Relaxed structures from a DFT study of CHCHC adsorbed on Co/Si-terminated CoSi(100)

They can include metastable forms and reference structures, such as a clean host or a free molecule. Learned potentials proposed many of the starting structures, and made any amorphous part.

A slab (C3Co48H2Si48), relaxed in rev-vdW-DF2 with the first 48 atoms held:
101
Lattice="12.4992 0 0 -3.1248 9.3744 0 0 0 22.5" pbc="T T F"
Co 0 2.219 6
Co 6.25 2.219 6
Co 3.125 5.344 6
Co 9.374 5.344 6
Co 0 8.469 6
Co 6.25 8.469 6
Si 0.983 0 6.055
Si 7.232 0 6.055
Si 4.107 3.125 6.055
Si 10.357 3.125 6.055
Si 0.983 6.25 6.055
Si 7.232 6.25 6.055
Si 4.687 0.58 6.874
Si 10.937 0.58 6.874
Co 2.468 1.562 6.929
Co 8.718 1.562 6.929
Si 1.562 3.704 6.874
Si 7.812 3.704 6.874
Co -0.657 4.687 6.929
Co 5.593 4.687 6.929
Si -1.562 6.829 6.874
Si 4.687 6.829 6.874
Co 2.468 7.812 6.929
Co 8.718 7.812 6.929
Co 4.687 2.468 8.21
Co 10.937 2.468 8.21
Co 1.562 5.593 8.21
Co 7.812 5.593 8.21
Co -1.562 8.718 8.21
Co 4.687 8.718 8.21
Si 0.58 1.562 8.264
Si 6.829 1.562 8.264
Si 3.704 4.687 8.264
Si 9.954 4.687 8.264
Si 0.58 7.812 8.264
Si 6.829 7.812 8.264
Co 5.344 0 9.139
Co 11.594 0 9.139
Si 3.125 0.983 9.084
Si 9.374 0.983 9.084
Co 2.219 3.125 9.139
Co 8.469 3.125 9.139
Si 0 4.107 9.084
Si 6.25 4.107 9.084
Co -0.906 6.25 9.139
Co 5.344 6.25 9.139
Si 3.125 7.232 9.084
Si 9.374 7.232 9.084
Co 0.011 2.224 10.431
Co 6.255 2.213 10.427
Co 3.147 5.339 10.411
Co 9.377 5.338 10.414
Co 0.02 8.465 10.431
Co 6.262 8.467 10.43
Si 0.992 0.012 10.504
Si 7.23 0.003 10.494
Si 4.111 3.126 10.483
Si 10.353 3.122 10.499
Si 0.994 6.232 10.455
Si 7.236 6.252 10.501
Si 4.672 0.575 11.339
Si 10.946 0.568 11.306
Co 8.728 1.533 11.312
Co 2.478 1.562 11.331
Si 1.553 3.705 11.292
Si 7.814 3.693 11.303
Co -0.664 4.683 11.321
Co 5.613 4.665 11.304
Si -1.562 6.809 11.299
Si 4.698 6.824 11.301
Co 2.494 7.789 11.292
Co 8.748 7.79 11.311
Co 4.745 2.523 12.61
Co 10.979 2.477 12.618
Co 1.605 5.615 12.578
Co 7.873 5.616 12.624
Co -1.487 8.691 12.608
Co 4.723 8.739 12.617
Si 0.616 7.694 12.691
Si 3.74 4.711 12.826
Si 6.837 1.521 12.854
Si 0.622 1.573 12.894
Si 9.986 4.653 12.864
Si 6.864 7.806 12.851
Co 8.453 3.061 13.399
Co 2.16 3.208 13.431
Co 5.35 6.206 13.399
Co 2.193 9.287 13.447
Co 8.481 9.321 13.413
Si 9.473 0.936 13.465
Si 0.055 4.086 13.494
Si 6.351 4.075 13.47
Co -0.922 6.151 13.519
Si 3.223 7.181 13.477
Si 9.464 7.193 13.475
Si 3.183 1.271 13.602
C 0.144 8.907 14.113
C -0.663 6.907 15.251
C -0.152 8.168 15.341
H -0.91 6.356 16.168
H 0.075 8.641 16.306

A slab (C3Co48H2Si48), relaxed in rev-vdW-DF2 with the first 48 atoms held:
101
Lattice="12.4992 0 0 -3.1248 9.3744 0 0 0 22.5" pbc="T T F"
Co 0 2.219 6
Co 6.25 2.219 6
Co 3.125 5.344 6
Co 9.374 5.344 6
Co 0 8.469 6
Co 6.25 8.469 6
Si 0.983 0 6.055
Si 7.232 0 6.055
Si 4.107 3.125 6.055
Si 10.357 3.125 6.055
Si 0.983 6.25 6.055
Si 7.232 6.25 6.055
Si 4.687 0.58 6.874
Si 10.937 0.58 6.874
Co 2.468 1.562 6.929
Co 8.718 1.562 6.929
Si 1.562 3.704 6.874
Si 7.812 3.704 6.874
Co -0.657 4.687 6.929
Co 5.593 4.687 6.929
Si -1.562 6.829 6.874
Si 4.687 6.829 6.874
Co 2.468 7.812 6.929
Co 8.718 7.812 6.929
Co 4.687 2.468 8.21
Co 10.937 2.468 8.21
Co 1.562 5.593 8.21
Co 7.812 5.593 8.21
Co -1.562 8.718 8.21
Co 4.687 8.718 8.21
Si 0.58 1.562 8.264
Si 6.829 1.562 8.264
Si 3.704 4.687 8.264
Si 9.954 4.687 8.264
Si 0.58 7.812 8.264
Si 6.829 7.812 8.264
Co 5.344 0 9.139
Co 11.594 0 9.139
Si 3.125 0.983 9.084
Si 9.374 0.983 9.084
Co 2.219 3.125 9.139
Co 8.469 3.125 9.139
Si 0 4.107 9.084
Si 6.25 4.107 9.084
Co -0.906 6.25 9.139
Co 5.344 6.25 9.139
Si 3.125 7.232 9.084
Si 9.374 7.232 9.084
Co 0.017 2.215 10.418
Co 6.25 2.22 10.435
Co 9.383 5.332 10.421
Co 3.15 5.351 10.427
Co 0.022 8.471 10.408
Co 6.259 8.478 10.426
Si 7.232 0.011 10.502
Si 4.103 3.123 10.506
Si 10.359 3.119 10.48
Si 0.993 6.264 10.482
Si 7.233 6.259 10.499
Si -2.143 9.364 10.486
Si 4.674 0.575 11.319
Si 10.954 0.567 11.325
Co 2.46 1.542 11.341
Co 8.733 1.546 11.325
Si 1.587 3.73 11.282
Si 7.815 3.697 11.309
Co -0.628 4.652 11.294
Co 5.609 4.668 11.315
Si -1.557 6.778 11.274
Si 4.701 6.839 11.304
Co 2.498 7.806 11.307
Co 8.718 7.794 11.351
Co 4.695 2.486 12.633
Co 10.968 2.506 12.598
Co 7.861 5.614 12.614
Co 1.626 5.659 12.597
Co -1.498 8.631 12.551
Co 4.75 8.767 12.632
Si 6.827 1.554 12.848
Si 0.6 1.703 12.789
Si 9.98 4.659 12.842
Si 0.618 7.794 12.827
Si 6.89 7.849 12.847
Si 3.755 4.716 12.854
Co 8.446 3.077 13.43
Co 2.23 3.159 13.378
Co -0.873 6.161 13.375
Co 5.359 6.234 13.399
Co 2.157 9.334 13.435
Co 11.646 0.052 13.524
Si 9.477 0.979 13.497
Si 0.116 4.104 13.461
Si 6.332 4.083 13.469
Si 9.497 7.08 13.535
Si 3.231 7.231 13.475
Si 3.072 0.925 13.565
C 1.21 0.316 14.117
C 9.02 8.072 15.06
C -2.752 9.27 15.222
H 8.295 7.761 15.819
H 0.258 0.527 16.111

A slab (C3Co48H2Si48), relaxed in rev-vdW-DF2 with the first 48 atoms held:
101
Lattice="12.4992 0 0 -3.1248 9.3744 0 0 0 22.5" pbc="T T F"
Co 0 2.219 6
Co 6.25 2.219 6
Co 3.125 5.344 6
Co 9.374 5.344 6
Co 0 8.469 6
Co 6.25 8.469 6
Si 0.983 0 6.055
Si 7.232 0 6.055
Si 4.107 3.125 6.055
Si 10.357 3.125 6.055
Si 0.983 6.25 6.055
Si 7.232 6.25 6.055
Si 4.687 0.58 6.874
Si 10.937 0.58 6.874
Co 2.468 1.562 6.929
Co 8.718 1.562 6.929
Si 1.562 3.704 6.874
Si 7.812 3.704 6.874
Co -0.657 4.687 6.929
Co 5.593 4.687 6.929
Si -1.562 6.829 6.874
Si 4.687 6.829 6.874
Co 2.468 7.812 6.929
Co 8.718 7.812 6.929
Co 4.687 2.468 8.21
Co 10.937 2.468 8.21
Co 1.562 5.593 8.21
Co 7.812 5.593 8.21
Co -1.562 8.718 8.21
Co 4.687 8.718 8.21
Si 0.58 1.562 8.264
Si 6.829 1.562 8.264
Si 3.704 4.687 8.264
Si 9.954 4.687 8.264
Si 0.58 7.812 8.264
Si 6.829 7.812 8.264
Co 5.344 0 9.139
Co 11.594 0 9.139
Si 3.125 0.983 9.084
Si 9.374 0.983 9.084
Co 2.219 3.125 9.139
Co 8.469 3.125 9.139
Si 0 4.107 9.084
Si 6.25 4.107 9.084
Co -0.906 6.25 9.139
Co 5.344 6.25 9.139
Si 3.125 7.232 9.084
Si 9.374 7.232 9.084
Co 0.031 2.213 10.412
Co 6.262 2.213 10.431
Co 3.126 5.34 10.434
Co 9.38 5.354 10.425
Co 0.03 8.459 10.414
Co 6.246 8.466 10.418
Si -2.121 9.345 10.443
Si 7.236 0.001 10.523
Si 4.109 3.129 10.496
Si 10.36 3.146 10.463
Si 0.986 6.244 10.504
Si 7.224 6.256 10.501
Si 10.918 0.54 11.305
Si 4.701 0.573 11.308
Co 2.519 1.538 11.278
Co 8.731 1.542 11.334
Si 1.545 3.694 11.339
Si 7.809 3.71 11.291
Co -0.644 4.679 11.321
Co 5.59 4.665 11.317
Si -1.56 6.816 11.296
Si 4.689 6.832 11.313
Co 2.496 7.785 11.322
Co 8.717 7.807 11.333
Co 10.97 2.438 12.503
Si 0.656 1.443 12.6
Co 4.706 2.491 12.634
Co 1.59 5.601 12.643
Co 7.845 5.635 12.616
Co -1.505 8.72 12.568
Co 4.777 8.768 12.678
Si 9.98 4.71 12.847
Si 0.618 7.803 12.845
Si 6.852 1.566 12.873
Si 3.686 4.638 12.875
Si 6.869 7.807 12.873
Co 8.456 3.12 13.371
Co 5.317 6.196 13.406
Co -0.953 6.274 13.438
Co 2.214 9.33 13.41
Si 3.208 0.925 13.479
Co 2.1 3.023 13.479
Si 6.336 4.079 13.46
Si 3.226 7.2 13.475
Si 9.456 7.207 13.508
Co 8.55 9.3 13.479
Si 9.465 1.043 13.62
Si -0.007 4.258 13.626
C -0.11 2.438 14.051
C 11.955 1.409 15.035
C 10.681 0.776 15.054
H 0.152 1.164 15.848
H 10.465 0.116 15.902

A slab (C3Co48H2Si48), relaxed in rev-vdW-DF2 with the first 48 atoms held:
101
Lattice="12.4992 0 0 -3.1248 9.3744 0 0 0 22.5" pbc="T T F"
Co 0 2.219 6
Co 6.25 2.219 6
Co 3.125 5.344 6
Co 9.374 5.344 6
Co 0 8.469 6
Co 6.25 8.469 6
Si 0.983 0 6.055
Si 7.232 0 6.055
Si 4.107 3.125 6.055
Si 10.357 3.125 6.055
Si 0.983 6.25 6.055
Si 7.232 6.25 6.055
Si 4.687 0.58 6.874
Si 10.937 0.58 6.874
Co 2.468 1.562 6.929
Co 8.718 1.562 6.929
Si 1.562 3.704 6.874
Si 7.812 3.704 6.874
Co -0.657 4.687 6.929
Co 5.593 4.687 6.929
Si -1.562 6.829 6.874
Si 4.687 6.829 6.874
Co 2.468 7.812 6.929
Co 8.718 7.812 6.929
Co 4.687 2.468 8.21
Co 10.937 2.468 8.21
Co 1.562 5.593 8.21
Co 7.812 5.593 8.21
Co -1.562 8.718 8.21
Co 4.687 8.718 8.21
Si 0.58 1.562 8.264
Si 6.829 1.562 8.264
Si 3.704 4.687 8.264
Si 9.954 4.687 8.264
Si 0.58 7.812 8.264
Si 6.829 7.812 8.264
Co 5.344 0 9.139
Co 11.594 0 9.139
Si 3.125 0.983 9.084
Si 9.374 0.983 9.084
Co 2.219 3.125 9.139
Co 8.469 3.125 9.139
Si 0 4.107 9.084
Si 6.25 4.107 9.084
Co -0.906 6.25 9.139
Co 5.344 6.25 9.139
Si 3.125 7.232 9.084
Si 9.374 7.232 9.084
Co 0.019 2.224 10.421
Co 6.255 2.216 10.42
Co 3.134 5.349 10.418
Co 0.01 8.465 10.422
Co 6.262 8.46 10.428
Si 4.106 3.13 10.488
Si 10.371 3.116 10.467
Co 9.395 5.342 10.461
Si 0.979 6.248 10.494
Si 7.233 6.255 10.498
Si -2.14 9.372 10.483
Si 4.108 9.371 10.488
Si 4.689 0.573 11.294
Si 10.925 0.579 11.288
Co 2.483 1.535 11.297
Co 8.726 1.546 11.288
Si 1.581 3.693 11.295
Si 7.799 3.687 11.302
Co 5.596 4.662 11.306
Si -1.547 6.827 11.337
Si 4.692 6.821 11.304
Co 2.482 7.789 11.306
Co 8.73 7.797 11.335
Co -0.625 4.659 11.357
Co 4.724 2.488 12.598
Co 10.974 2.486 12.592
Co 1.596 5.591 12.595
Co 7.825 5.59 12.597
Co 4.724 8.745 12.609
Co -1.519 8.77 12.605
Si 9.966 4.585 12.713
Si 6.846 1.545 12.817
Si 0.613 1.571 12.848
Si 0.628 7.822 12.823
Si 3.728 4.683 12.856
Si 6.846 7.823 12.872
Co 11.526 0.066 13.43
Co 2.24 3.065 13.382
Co 8.407 3.055 13.428
Co 5.331 6.208 13.41
Co 2.211 9.33 13.403
Si 3.219 0.946 13.466
Si 9.423 0.975 13.471
Si 6.307 4.072 13.485
Co -0.768 6.254 13.474
Si 3.213 7.194 13.462
Si 0.105 3.98 13.573
Si 9.367 7.474 13.552
C 9.914 5.829 14.169
C -0.492 4.916 15.09
C -1.672 5.663 15.273
H 0.276 5.044 15.864
H -1.781 6.284 16.171

A slab (C3Co48H2Si48), relaxed in rev-vdW-DF2 with the first 48 atoms held:
101
Lattice="12.4992 0 0 -3.1248 9.3744 0 0 0 22.5" pbc="T T F"
Co 0 2.219 6
Co 6.25 2.219 6
Co 3.125 5.344 6
Co 9.374 5.344 6
Co 0 8.469 6
Co 6.25 8.469 6
Si 0.983 0 6.055
Si 7.232 0 6.055
Si 4.107 3.125 6.055
Si 10.357 3.125 6.055
Si 0.983 6.25 6.055
Si 7.232 6.25 6.055
Si 4.687 0.58 6.874
Si 10.937 0.58 6.874
Co 2.468 1.562 6.929
Co 8.718 1.562 6.929
Si 1.562 3.704 6.874
Si 7.812 3.704 6.874
Co -0.657 4.687 6.929
Co 5.593 4.687 6.929
Si -1.562 6.829 6.874
Si 4.687 6.829 6.874
Co 2.468 7.812 6.929
Co 8.718 7.812 6.929
Co 4.687 2.468 8.21
Co 10.937 2.468 8.21
Co 1.562 5.593 8.21
Co 7.812 5.593 8.21
Co -1.562 8.718 8.21
Co 4.687 8.718 8.21
Si 0.58 1.562 8.264
Si 6.829 1.562 8.264
Si 3.704 4.687 8.264
Si 9.954 4.687 8.264
Si 0.58 7.812 8.264
Si 6.829 7.812 8.264
Co 5.344 0 9.139
Co 11.594 0 9.139
Si 3.125 0.983 9.084
Si 9.374 0.983 9.084
Co 2.219 3.125 9.139
Co 8.469 3.125 9.139
Si 0 4.107 9.084
Si 6.25 4.107 9.084
Co -0.906 6.25 9.139
Co 5.344 6.25 9.139
Si 3.125 7.232 9.084
Si 9.374 7.232 9.084
Co 0.004 2.216 10.429
Co 6.266 2.215 10.428
Co 9.387 5.336 10.424
Co 3.137 5.351 10.422
Co 0.01 8.47 10.415
Co 6.256 8.468 10.428
Si 0.978 0.006 10.481
Si 4.111 3.129 10.483
Si 10.356 3.12 10.505
Si 0.987 6.252 10.476
Si 7.233 6.25 10.495
Si 4.104 9.363 10.513
Si 4.702 0.592 11.295
Si 10.943 0.569 11.309
Co 2.483 1.546 11.299
Co 8.736 1.53 11.323
Si 1.558 3.687 11.297
Si 7.823 3.695 11.301
Co 5.619 4.662 11.299
Si -1.56 6.821 11.283
Si 4.696 6.82 11.312
Co 8.732 7.783 11.31
Co -0.645 4.66 11.35
Co 2.49 7.777 11.358
Co 4.735 2.523 12.603
Co 10.973 2.482 12.645
Co 1.601 5.577 12.591
Co 7.881 5.621 12.615
Co -1.534 8.744 12.588
Co 4.703 8.712 12.647
Si 0.584 7.905 12.719
Si 3.745 4.705 12.805
Si 9.994 4.698 12.832
Si 6.85 7.8 12.849
Si 0.63 1.524 12.855
Si 6.86 1.552 12.857
Co 2.228 3.088 13.402
Co 8.472 3.084 13.4
Co 5.366 6.187 13.404
Co -0.83 6.279 13.422
Co 8.459 9.316 13.41
Co 2.179 9.372 13.398
Si 9.451 0.928 13.477
Si 3.21 0.985 13.479
Si 0.065 3.934 13.521
Si 6.361 4.073 13.462
Si 9.485 7.202 13.479
Si 3.214 7.16 13.648
C 0.73 5.474 14.322
C 2.365 7.014 15.312
C 1.286 6.157 15.447
H 2.731 7.548 16.196
H 0.81 6.024 16.428
